Relaxed point defects in BaScAgTe3 (Cmcm)

Each is one defect in a periodic cell, named by the atoms that it adds and removes. Nearby atoms may have rearranged, and its site needn't be the most stable one. Unless it was free, the lattice is the bulk crystal's, which may come from another functional.

One Ag vacancy (Ag9Ba10Sc10Te30), relaxed in r2SCAN:
59
Lattice="0 0 11.2256 -11.0953 -7.4616 0 22.1906 0 0" pbc="T T T"
Sc -6.663 -7.461 0.009
Sc 6.663 -7.461 0.009
Sc 11.095 -7.449 0.003
Sc 8.904 -0.025 0.031
Sc 13.287 -0.025 0.031
Te -2.209 -1.992 0.484
Te 2.209 -1.992 0.484
Te 6.62 -1.987 0.499
Te 15.571 -1.987 0.499
Te 11.095 -1.936 0.528
Te -2.073 -6.467 2.806
Te 2.073 -6.467 2.806
Te -6.696 -6.304 2.806
Te 6.696 -6.304 2.806
Te 11.095 -6.287 2.806
Ba -4.382 -3.731 2.806
Ba 0 -3.669 2.806
Ba 4.382 -3.731 2.806
Ba 8.897 -3.507 2.806
Ba 13.294 -3.507 2.806
Ag 2.192 -0.52 2.806
Ag 19.999 -0.52 2.806
Ag 6.66 -0.443 2.806
Ag 15.531 -0.443 2.806
Te -2.209 -1.992 5.129
Te 2.209 -1.992 5.129
Te 6.62 -1.987 5.113
Te 15.571 -1.987 5.113
Te 11.095 -1.936 5.085
Sc -6.663 -7.461 5.604
Sc 6.663 -7.461 5.604
Sc 11.095 -7.449 5.61
Sc 8.904 -0.025 5.582
Sc 13.287 -0.025 5.582
Te -4.435 -5.477 6.088
Te 0 -5.47 6.105
Te 4.435 -5.477 6.088
Te 8.877 -5.465 6.092
Te 13.313 -5.465 6.092
Ag 0 -6.972 8.419
Ag -8.897 -6.93 8.419
Ag -4.467 -6.947 8.419
Ag 4.467 -6.947 8.419
Ag 8.897 -6.93 8.419
Ba -2.217 -3.865 8.419
Ba 2.217 -3.865 8.419
Ba 6.653 -3.835 8.419
Ba 11.095 -3.755 8.419
Ba 15.538 -3.835 8.419
Te 0 -1.146 8.419
Te 4.417 -1.138 8.419
Te 8.853 -1.129 8.419
Te 13.338 -1.129 8.419
Te 17.774 -1.138 8.419
Te 0 -5.47 10.734
Te 8.877 -5.465 10.747
Te 13.313 -5.465 10.747
Te -4.435 -5.477 10.75
Te 4.435 -5.477 10.75
